Relaxed structures from a DFT study of Ta at the coincidence interface of Cu(111) with β-Si3N4(0001)

They can include metastable forms and reference structures, such as a clean host or a free molecule. Learned potentials proposed many of the starting structures, and made any amorphous part.

A slab (Cu60N32Si24Ta, net moment 1 μB), relaxed in r2SCAN with the first 23 atoms held:
117
Lattice="7.5849 0 0 -3.7924 6.5687 0 0 0 37.65" pbc="T T F"
N 2.398 0.211 15.464
N 6.218 1.977 15.464
Si 0.215 2.674 15.516
N 0.006 4.386 15.549
N 2.779 4.402 15.464
Si -1.581 5.061 15.516
Si 1.384 5.423 15.516
Si 2.376 1.151 16.909
Si 5.415 1.488 16.909
N 1.024 2.183 16.947
N 3.798 2.197 16.91
Si 3.604 3.951 16.909
N -2.411 4.607 16.947
N 1.406 6.37 16.947
Cu 0.073 2.856 18.585
Cu -1.353 5.094 18.585
Cu 1.298 5.21 18.585
Cu 3.698 0.677 18.944
Cu 5.165 2.87 18.944
Cu 2.532 3.043 18.944
Cu 1.276 0.68 18.962
Cu 6.373 0.77 18.962
Cu 3.747 5.14 18.962
Ta -0.13 0.256 6.104
N 0.1 4.433 6.509
Si 1.513 5.567 6.628
Si 0.373 2.679 6.664
N 1.939 0.082 6.813
N 3.096 4.862 6.816
N 6.453 1.775 6.865
Si -1.316 5.105 7.098
N 3.785 2.196 7.977
Si 2.368 1.184 8.138
Si 3.653 3.935 8.139
Si 5.365 1.497 8.173
N 1.126 2.361 8.25
N 1.235 6.364 8.219
N -2.245 4.379 8.297
N 2.337 0.226 9.632
N 6.226 1.921 9.646
N 2.86 4.449 9.622
Si 1.413 5.419 9.65
Si 0.21 2.677 9.664
N 0.028 4.393 9.689
Si -1.548 5.059 9.747
Si 2.404 1.169 11.097
Si 5.393 1.499 11.103
N 1.01 2.188 11.128
N 3.801 2.191 11.059
Si 3.602 3.911 11.098
N 1.417 6.35 11.12
N -2.398 4.605 11.159
N 2.394 0.227 12.561
N 6.209 1.962 12.564
Si 0.205 2.671 12.584
N 0.007 4.386 12.597
N 2.795 4.394 12.558
Si -1.572 5.072 12.606
Si 1.393 5.413 12.578
Si 2.409 1.17 14.018
Si 5.385 1.505 14.018
N 1.009 2.182 14.036
N 3.8 2.196 14.033
Si 3.601 3.912 14.017
N -2.407 4.619 14.043
N 1.415 6.354 14.033
Cu 0.005 4.387 20.654
Cu -1.215 2.215 20.94
Cu 1.266 2.21 20.926
Cu -2.511 4.383 20.927
Cu 2.495 4.416 20.94
Cu -1.266 6.528 20.94
Cu 1.258 6.567 20.927
Cu 0.004 0.008 20.981
Cu 3.797 2.197 20.958
Cu 0.002 1.477 23.006
Cu 2.522 1.46 22.987
Cu 5.067 1.471 22.989
Cu -1.251 3.67 22.96
Cu 1.245 3.669 22.956
Cu 3.783 3.669 22.988
Cu -2.527 5.843 23.007
Cu -0.002 5.832 22.959
Cu 2.52 5.85 23.005
Cu 3.792 0.737 25.037
Cu -0.002 2.937 25.05
Cu 2.516 2.931 25.035
Cu 5.053 2.938 25.036
Cu 1.253 5.12 25.049
Cu 1.254 0.742 25.061
Cu 6.319 0.737 25.062
Cu -1.265 5.116 25.051
Cu 3.79 5.125 25.061
Cu 2.519 0.012 27.103
Cu 5.047 0.011 27.11
Cu 7.575 0.013 27.141
Cu -1.272 2.205 27.1
Cu 1.253 2.206 27.111
Cu 3.782 2.203 27.096
Cu -2.535 4.395 27.112
Cu -0.01 4.392 27.124
Cu 2.517 4.394 27.1
Cu 2.497 1.465 29.137
Cu 5.06 1.466 29.137
Cu 3.777 3.685 29.137
Cu -0.016 1.512 29.185
Cu -1.263 3.674 29.186
Cu 1.235 3.676 29.188
Cu -2.511 5.839 29.184
Cu -0.015 5.836 29.186
Cu 2.483 5.835 29.187
Cu 1.248 0.745 31.134
Cu 6.308 0.742 31.135
Cu 3.78 0.787 31.123
Cu 2.554 2.912 31.124
Cu 5.005 2.912 31.123
Cu 3.782 5.127 31.135

A slab (Cu59N32Si24Ta, net moment 1 μB), relaxed in r2SCAN with the first 23 atoms held:
116
Lattice="7.5849 0 0 -3.7924 6.5687 0 0 0 37.65" pbc="T T F"
N 2.398 0.211 15.464
N 6.218 1.977 15.464
Si 0.215 2.674 15.516
N 0.006 4.386 15.549
N 2.779 4.402 15.464
Si -1.581 5.061 15.516
Si 1.384 5.423 15.516
Si 2.376 1.151 16.909
Si 5.415 1.488 16.909
N 1.024 2.183 16.947
N 3.798 2.197 16.91
Si 3.604 3.951 16.909
N -2.411 4.607 16.947
N 1.406 6.37 16.947
Cu 0.073 2.856 18.585
Cu -1.353 5.094 18.585
Cu 1.298 5.21 18.585
Cu 3.698 0.677 18.944
Cu 5.165 2.87 18.944
Cu 2.532 3.043 18.944
Cu 1.276 0.68 18.962
Cu 6.373 0.77 18.962
Cu 3.747 5.14 18.962
Ta -0.13 0.256 6.104
N 0.099 4.434 6.509
Si 1.513 5.567 6.628
Si 0.372 2.679 6.664
N 1.938 0.082 6.813
N 3.095 4.862 6.816
N 6.452 1.775 6.865
Si -1.317 5.106 7.098
N 3.785 2.196 7.977
Si 2.367 1.184 8.138
Si 3.653 3.935 8.139
Si 5.365 1.497 8.174
N 1.125 2.361 8.249
N 1.235 6.364 8.219
N -2.245 4.379 8.297
N 2.337 0.226 9.632
N 6.226 1.921 9.647
N 2.86 4.449 9.623
Si 0.21 2.677 9.664
N 0.028 4.393 9.69
Si -1.548 5.059 9.747
Si 1.413 5.419 9.65
Si 2.404 1.169 11.097
Si 5.393 1.499 11.103
N 1.01 2.188 11.128
N 3.801 2.191 11.059
Si 3.602 3.911 11.098
N 1.417 6.35 11.12
N -2.398 4.605 11.16
N 2.394 0.227 12.561
N 6.209 1.962 12.565
Si 0.205 2.671 12.584
N 0.007 4.386 12.597
N 2.794 4.394 12.558
Si -1.572 5.072 12.606
Si 1.393 5.413 12.579
Si 2.409 1.17 14.018
Si 5.385 1.505 14.018
N 1.009 2.182 14.036
N 3.8 2.196 14.033
Si 3.6 3.912 14.017
N -2.407 4.619 14.044
N 1.414 6.354 14.033
Cu 0.005 4.387 20.653
Cu -1.215 2.214 20.941
Cu 1.266 2.209 20.927
Cu -2.511 4.382 20.926
Cu 2.495 4.416 20.941
Cu -1.266 6.527 20.939
Cu 1.258 6.566 20.927
Cu 0.004 0.008 20.982
Cu 3.796 2.197 20.957
Cu 0.001 1.477 23.009
Cu 2.522 1.46 22.989
Cu 5.067 1.471 22.986
Cu -1.25 3.669 22.958
Cu 1.245 3.67 22.955
Cu 3.783 3.669 22.989
Cu -2.528 5.843 23.005
Cu 0 5.83 22.957
Cu 2.519 5.85 23.006
Cu 3.794 0.735 25.035
Cu 2.514 2.931 25.038
Cu 5.055 2.936 25.034
Cu -1.265 5.116 25.04
Cu 1.252 0.742 25.064
Cu 6.319 0.737 25.065
Cu 0 2.935 25.052
Cu 1.256 5.119 25.051
Cu 3.787 5.127 25.064
Cu 2.519 0.011 27.087
Cu 5.053 0.007 27.113
Cu -1.267 2.204 27.103
Cu 1.246 2.207 27.127
Cu 3.781 2.203 27.085
Cu -2.534 4.396 27.096
Cu -0.01 4.393 27.112
Cu 2.513 4.4 27.116
Cu 7.564 0.019 27.155
Cu 2.504 1.466 29.118
Cu 5.084 1.453 29.127
Cu 3.78 3.68 29.117
Cu -1.254 3.668 29.158
Cu 1.234 3.677 29.205
Cu -2.52 5.846 29.15
Cu -0.005 5.832 29.159
Cu -0.036 1.494 29.258
Cu 2.488 5.864 29.263
Cu 1.353 0.68 31.106
Cu 3.808 0.769 31.07
Cu 2.59 2.893 31.112
Cu 5.034 2.899 31.069
Cu 3.896 5.069 31.107

A slab (Cu59N32Si24Ta), relaxed in r2SCAN with the first 23 atoms held:
116
Lattice="7.5849 0 0 -3.7924 6.5687 0 0 0 37.65" pbc="T T F"
N 2.398 0.211 15.464
N 6.218 1.977 15.464
Si 0.215 2.674 15.516
N 0.006 4.386 15.549
N 2.779 4.402 15.464
Si -1.581 5.061 15.516
Si 1.384 5.423 15.516
Si 2.376 1.151 16.909
Si 5.415 1.488 16.909
N 1.024 2.183 16.947
N 3.798 2.197 16.91
Si 3.604 3.951 16.909
N -2.411 4.607 16.947
N 1.406 6.37 16.947
Cu 0.073 2.856 18.585
Cu -1.353 5.094 18.585
Cu 1.298 5.21 18.585
Cu 3.698 0.677 18.944
Cu 5.165 2.87 18.944
Cu 2.532 3.043 18.944
Cu 1.276 0.68 18.962
Cu 6.373 0.77 18.962
Cu 3.747 5.14 18.962
N 0.006 4.386 6.496
N 2.367 0.26 6.713
N 6.191 1.925 6.713
N 2.837 4.404 6.713
Si -0.025 2.709 6.966
Si 1.473 5.197 6.966
Si -1.43 5.251 6.967
Si 2.404 1.184 8.117
Si 5.373 1.495 8.116
Si 3.619 3.911 8.116
N 3.799 2.196 8.158
N 1.031 2.269 8.218
N -2.34 4.557 8.218
N 1.327 6.332 8.218
N 2.35 0.248 9.641
N 6.211 1.916 9.641
N 0.006 4.386 9.644
N 2.835 4.426 9.641
Si 0.184 2.659 9.695
Si -1.579 5.095 9.695
Si 1.413 5.404 9.695
Si 2.412 1.17 11.101
Si 5.38 1.509 11.101
N 1.014 2.193 11.132
N 3.798 2.196 11.111
Si 3.603 3.91 11.101
N -2.397 4.61 11.132
N 1.401 6.355 11.132
N 2.387 0.226 12.563
N 6.211 1.959 12.563
Si 0.203 2.672 12.588
N 0.006 4.386 12.589
N 2.797 4.405 12.563
Si -1.577 5.072 12.588
Si 1.392 5.414 12.588
Si 2.409 1.169 14.017
Si 5.383 1.508 14.017
N 1.011 2.185 14.038
N 3.798 2.197 14.043
Si 3.603 3.913 14.017
N -2.403 4.617 14.038
N 1.41 6.357 14.038
Cu 0.002 4.389 20.649
Cu 5.048 0.002 20.928
Cu -1.218 2.215 20.938
Cu 1.263 2.211 20.925
Cu -2.521 4.386 20.926
Cu 2.491 4.418 20.94
Cu -1.269 6.53 20.94
Cu 0.004 0.011 20.985
Cu 3.796 2.2 20.959
Cu -1.253 3.678 22.94
Cu -0.005 1.484 23.01
Cu 2.516 1.465 22.984
Cu 5.064 1.48 22.993
Cu 1.239 3.676 22.954
Cu 3.778 3.678 22.991
Cu -0.006 5.838 22.961
Cu -2.534 5.851 23.012
Cu 2.514 5.858 23.008
Cu 3.784 0.746 25.028
Cu 2.505 2.942 25.03
Cu -0.017 2.955 25.046
Cu 5.053 2.956 25.026
Cu -1.274 5.122 25.046
Cu 6.312 0.747 25.076
Cu 1.243 0.753 25.066
Cu 1.242 5.129 25.05
Cu 3.78 5.139 25.077
Cu 2.511 0.02 27.104
Cu 5.03 0.015 27.113
Cu -1.271 2.222 27.105
Cu 1.238 2.22 27.113
Cu 3.789 2.222 27.072
Cu -2.536 4.411 27.116
Cu -0.024 4.4 27.144
Cu 2.496 4.407 27.101
Cu -0.011 0.029 27.175
Cu 5.088 1.451 29.125
Cu 3.755 3.739 29.124
Cu -0.036 1.527 29.25
Cu -1.303 3.666 29.233
Cu 1.199 3.699 29.239
Cu -2.529 5.831 29.249
Cu -0.028 5.81 29.233
Cu 2.473 5.849 29.175
Ta 2.544 1.501 29.32
Cu 4.782 2.802 31.104
Cu 6.213 0.687 31.173
Cu 3.652 5.092 31.171
Cu 1.136 0.684 31.31
Cu 3.687 0.626 31.357
Cu 2.353 2.922 31.363

A slab (Cu60N32Si24Ta, net moment 1 μB), relaxed in r2SCAN with the first 23 atoms held:
117
Lattice="7.5849 0 0 -3.7924 6.5687 0 0 0 37.65" pbc="T T F"
N 2.398 0.211 15.464
N 6.218 1.977 15.464
Si 0.215 2.674 15.516
N 0.006 4.386 15.549
N 2.779 4.402 15.464
Si -1.581 5.061 15.516
Si 1.384 5.423 15.516
Si 2.376 1.151 16.909
Si 5.415 1.488 16.909
N 1.024 2.183 16.947
N 3.798 2.197 16.91
Si 3.604 3.951 16.909
N -2.411 4.607 16.947
N 1.406 6.37 16.947
Cu 0.073 2.856 18.585
Cu -1.353 5.094 18.585
Cu 1.298 5.21 18.585
Cu 3.698 0.677 18.944
Cu 5.165 2.87 18.944
Cu 2.532 3.043 18.944
Cu 1.276 0.68 18.962
Cu 6.373 0.77 18.962
Cu 3.747 5.14 18.962
Ta -0.368 4.077 5.408
N 0.835 5.336 5.73
N 6.318 1.191 6.739
Si 0.375 1.817 6.712
Si -2.425 5.34 6.696
N 1.605 0.49 6.76
N 3.392 4.951 6.778
Si 2.05 6.014 6.763
N 3.782 2.203 7.997
Si 2.34 1.224 8.184
Si 5.341 1.448 8.201
Si 3.672 3.939 8.191
N 1.018 2.33 8.269
N -2.28 4.517 8.257
N 1.286 6.315 8.29
N 2.386 0.246 9.627
N 6.183 1.963 9.635
N 2.814 4.394 9.636
Si 0.169 2.7 9.683
Si -1.542 5.086 9.676
Si 1.387 5.379 9.694
N 0.007 4.391 9.754
Si 2.399 1.173 11.102
Si 5.379 1.502 11.109
N 0.99 2.172 11.126
N 3.795 2.196 11.082
Si 3.611 3.916 11.107
N -2.404 4.636 11.124
N 1.429 6.352 11.134
N 2.396 0.227 12.56
N 6.202 1.972 12.564
Si 0.202 2.673 12.586
N 0.006 4.387 12.609
N 2.793 4.394 12.563
Si -1.577 5.073 12.584
Si 1.392 5.414 12.59
Si 2.409 1.168 14.016
Si 5.382 1.508 14.019
N 1.007 2.179 14.037
N 3.798 2.196 14.04
Si 3.603 3.913 14.018
N -2.405 4.622 14.036
N 1.416 6.358 14.039
Cu 0.005 4.387 20.654
Cu -1.215 2.215 20.94
Cu 1.266 2.21 20.926
Cu -2.511 4.383 20.927
Cu 2.495 4.416 20.939
Cu -1.267 6.528 20.939
Cu 1.258 6.567 20.927
Cu 0.004 0.008 20.981
Cu 3.797 2.197 20.958
Cu 0.002 1.477 23.006
Cu 2.522 1.46 22.987
Cu 5.067 1.471 22.989
Cu -1.251 3.67 22.96
Cu 1.245 3.669 22.956
Cu 3.783 3.669 22.988
Cu -2.527 5.843 23.007
Cu -0.002 5.832 22.959
Cu 2.52 5.85 23.005
Cu 3.792 0.737 25.037
Cu -0.002 2.937 25.049
Cu 2.516 2.931 25.035
Cu 5.053 2.938 25.036
Cu 1.253 5.12 25.049
Cu 1.254 0.742 25.061
Cu 6.319 0.737 25.062
Cu -1.266 5.116 25.051
Cu 3.79 5.125 25.061
Cu 2.519 0.012 27.103
Cu 5.047 0.011 27.11
Cu 7.575 0.013 27.141
Cu -1.272 2.205 27.1
Cu 1.253 2.206 27.111
Cu 3.782 2.203 27.096
Cu -2.535 4.395 27.112
Cu -0.01 4.392 27.124
Cu 2.517 4.394 27.1
Cu 2.497 1.465 29.137
Cu 5.06 1.467 29.137
Cu 3.777 3.685 29.137
Cu -0.016 1.512 29.185
Cu -1.263 3.674 29.186
Cu 1.235 3.676 29.188
Cu -2.511 5.839 29.184
Cu -0.015 5.836 29.186
Cu 2.483 5.835 29.186
Cu 1.248 0.745 31.133
Cu 6.308 0.742 31.135
Cu 3.779 0.787 31.123
Cu 2.554 2.912 31.123
Cu 5.005 2.912 31.122
Cu 3.782 5.127 31.135

A slab (Cu59N32Si24Ta), relaxed in r2SCAN with the first 23 atoms held:
116
Lattice="7.5849 0 0 -3.7924 6.5687 0 0 0 37.65" pbc="T T F"
N 2.398 0.211 15.464
N 6.218 1.977 15.464
Si 0.215 2.674 15.516
N 0.006 4.386 15.549
N 2.779 4.402 15.464
Si -1.581 5.061 15.516
Si 1.384 5.423 15.516
Si 2.376 1.151 16.909
Si 5.415 1.488 16.909
N 1.024 2.183 16.947
N 3.798 2.197 16.91
Si 3.604 3.951 16.909
N -2.411 4.607 16.947
N 1.406 6.37 16.947
Cu 0.073 2.856 18.585
Cu -1.353 5.094 18.585
Cu 1.298 5.21 18.585
Cu 3.698 0.677 18.944
Cu 5.165 2.87 18.944
Cu 2.532 3.043 18.944
Cu 1.276 0.68 18.962
Cu 6.373 0.77 18.962
Cu 3.747 5.14 18.962
N 0.006 4.386 6.497
N 2.367 0.26 6.713
N 6.191 1.925 6.713
N 2.837 4.404 6.713
Si -0.025 2.709 6.967
Si 1.473 5.197 6.967
Si -1.43 5.251 6.967
Si 2.404 1.184 8.117
Si 5.373 1.495 8.117
Si 3.619 3.911 8.117
N 3.798 2.196 8.159
N 1.031 2.269 8.219
N -2.34 4.557 8.219
N 1.327 6.332 8.219
N 2.35 0.248 9.641
N 6.21 1.916 9.641
N 0.006 4.386 9.645
N 2.835 4.425 9.641
Si 0.184 2.659 9.695
Si -1.579 5.095 9.696
Si 1.413 5.404 9.696
Si 2.412 1.17 11.101
Si 5.38 1.509 11.101
N 1.014 2.193 11.132
N 3.798 2.196 11.112
Si 3.603 3.91 11.101
N -2.397 4.61 11.132
N 1.402 6.355 11.132
N 2.387 0.225 12.564
N 6.211 1.96 12.564
Si 0.203 2.672 12.588
N 0.006 4.386 12.59
N 2.797 4.404 12.564
Si -1.577 5.072 12.589
Si 1.392 5.414 12.589
Si 2.409 1.169 14.017
Si 5.383 1.508 14.017
N 1.011 2.185 14.038
N 3.798 2.196 14.043
Si 3.603 3.913 14.017
N -2.403 4.616 14.038
N 1.41 6.357 14.038
Cu 0 4.386 20.653
Cu -1.222 2.212 20.942
Cu 1.257 2.21 20.922
Cu -2.52 4.381 20.929
Cu 2.49 4.413 20.94
Cu -1.271 6.525 20.936
Cu 1.254 6.566 20.928
Cu 0.001 0.006 20.982
Cu 3.794 2.196 20.958
Cu -0.009 1.475 23.006
Cu 2.51 1.458 22.974
Cu 5.056 1.47 22.993
Cu -1.26 3.669 22.958
Cu 1.234 3.668 22.955
Cu 3.774 3.667 22.992
Cu -2.537 5.843 23.007
Cu -0.011 5.831 22.96
Cu 2.512 5.848 23.005
Cu 3.773 0.741 25.032
Cu -0.018 2.938 25.046
Cu 2.502 2.927 25.032
Cu 5.041 2.938 25.04
Cu -1.281 5.118 25.046
Cu 1.241 5.121 25.05
Cu 1.233 0.74 25.058
Cu 6.302 0.737 25.068
Cu 3.775 5.124 25.066
Cu 2.499 0.019 27.09
Cu 5.033 0.009 27.129
Cu -1.278 2.213 27.102
Cu 1.24 2.196 27.097
Cu 3.774 2.202 27.093
Cu -0.027 4.391 27.112
Cu 2.504 4.395 27.12
Cu 5.045 4.396 27.113
Cu 7.543 0.003 27.174
Cu 2.51 1.477 29.142
Cu 5.068 1.501 29.14
Cu 3.811 3.675 29.136
Cu -0.028 1.501 29.197
Cu 1.185 3.627 29.165
Cu -1.272 3.674 29.208
Cu -2.527 5.842 29.193
Cu -0.082 5.827 29.164
Ta 2.439 5.81 29.497
Cu 1.315 0.79 31.145
Cu 3.856 0.764 31.114
Cu 2.564 3.008 31.11
Cu 5.006 2.916 31.152
Cu 6.41 0.863 31.386
Cu 3.942 5.162 31.378

A slab (Cu59N32Si24Ta), relaxed in r2SCAN with the first 23 atoms held:
116
Lattice="7.5849 0 0 -3.7924 6.5687 0 0 0 37.65" pbc="T T F"
N 2.398 0.211 15.464
N 6.218 1.977 15.464
Si 0.215 2.674 15.516
N 0.006 4.386 15.549
N 2.779 4.402 15.464
Si -1.581 5.061 15.516
Si 1.384 5.423 15.516
Si 2.376 1.151 16.909
Si 5.415 1.488 16.909
N 1.024 2.183 16.947
N 3.798 2.197 16.91
Si 3.604 3.951 16.909
N -2.411 4.607 16.947
N 1.406 6.37 16.947
Cu 0.073 2.856 18.585
Cu -1.353 5.094 18.585
Cu 1.298 5.21 18.585
Cu 3.698 0.677 18.944
Cu 5.165 2.87 18.944
Cu 2.532 3.043 18.944
Cu 1.276 0.68 18.962
Cu 6.373 0.77 18.962
Cu 3.747 5.14 18.962
N 0.006 4.386 6.497
N 2.368 0.26 6.713
N 6.192 1.925 6.713
N 2.837 4.404 6.713
Si -0.025 2.709 6.967
Si 1.474 5.197 6.967
Si -1.43 5.251 6.967
Si 2.404 1.183 8.117
Si 5.373 1.495 8.117
Si 3.619 3.911 8.117
N 3.799 2.196 8.158
N 1.031 2.269 8.219
N -2.34 4.557 8.219
N 1.327 6.332 8.218
N 2.35 0.248 9.641
N 6.211 1.916 9.641
N 0.006 4.386 9.645
N 2.835 4.425 9.641
Si 0.185 2.659 9.695
Si -1.579 5.095 9.695
Si 1.413 5.404 9.695
Si 2.412 1.17 11.101
Si 5.381 1.509 11.101
N 1.014 2.193 11.132
N 3.799 2.196 11.112
Si 3.603 3.91 11.101
N -2.397 4.61 11.132
N 1.402 6.355 11.132
N 2.387 0.225 12.564
N 6.211 1.959 12.563
Si 0.203 2.672 12.588
N 0.006 4.386 12.589
N 2.797 4.404 12.564
Si -1.577 5.072 12.588
Si 1.392 5.414 12.588
Si 2.41 1.169 14.017
Si 5.383 1.507 14.017
N 1.011 2.185 14.038
N 3.799 2.196 14.044
Si 3.603 3.913 14.017
N -2.403 4.617 14.038
N 1.41 6.357 14.038
Cu 0.005 4.386 20.654
Cu -1.214 2.216 20.939
Cu 1.267 2.208 20.925
Cu -2.51 4.38 20.926
Cu 2.497 4.415 20.939
Cu -1.265 6.528 20.939
Cu 1.259 6.565 20.925
Cu 0.004 0.009 20.981
Cu 3.796 2.197 20.958
Cu 0.003 1.475 23.005
Cu 2.522 1.456 22.99
Cu 5.065 1.469 22.985
Cu -1.248 3.666 22.96
Cu 1.248 3.665 22.954
Cu 3.784 3.667 22.991
Cu -2.526 5.84 22.998
Cu 0 5.826 22.959
Cu 2.52 5.847 23.003
Cu 3.79 0.734 25.034
Cu 2.517 2.927 25.042
Cu 5.052 2.934 25.034
Cu -1.265 5.111 25.045
Cu 1.258 5.113 25.049
Cu 1.254 0.741 25.061
Cu 6.317 0.734 25.053
Cu 0.004 2.932 25.05
Cu 3.787 5.118 25.061
Cu 0 0.002 27.117
Cu 5.047 0.011 27.095
Cu 3.787 2.195 27.096
Cu 6.31 2.198 27.083
Cu -2.528 4.396 27.103
Cu 0.011 4.376 27.133
Cu 2.511 4.373 27.145
Cu -1.277 6.566 27.093
Cu 1.265 2.212 27.155
Cu -0.042 1.478 29.143
Cu 5.059 1.462 29.139
Cu 3.829 3.652 29.149
Cu 2.497 5.872 29.142
Cu 2.544 1.428 29.151
Cu -1.266 3.676 29.164
Cu -2.519 5.835 29.238
Cu -0.026 5.832 29.164
Ta 1.27 3.653 29.535
Cu 3.87 0.671 31.137
Cu 6.333 0.725 31.149
Cu 1.224 0.875 31.127
Cu 5.146 2.885 31.137
Cu 3.637 5.07 31.127
Cu 2.766 2.78 31.375
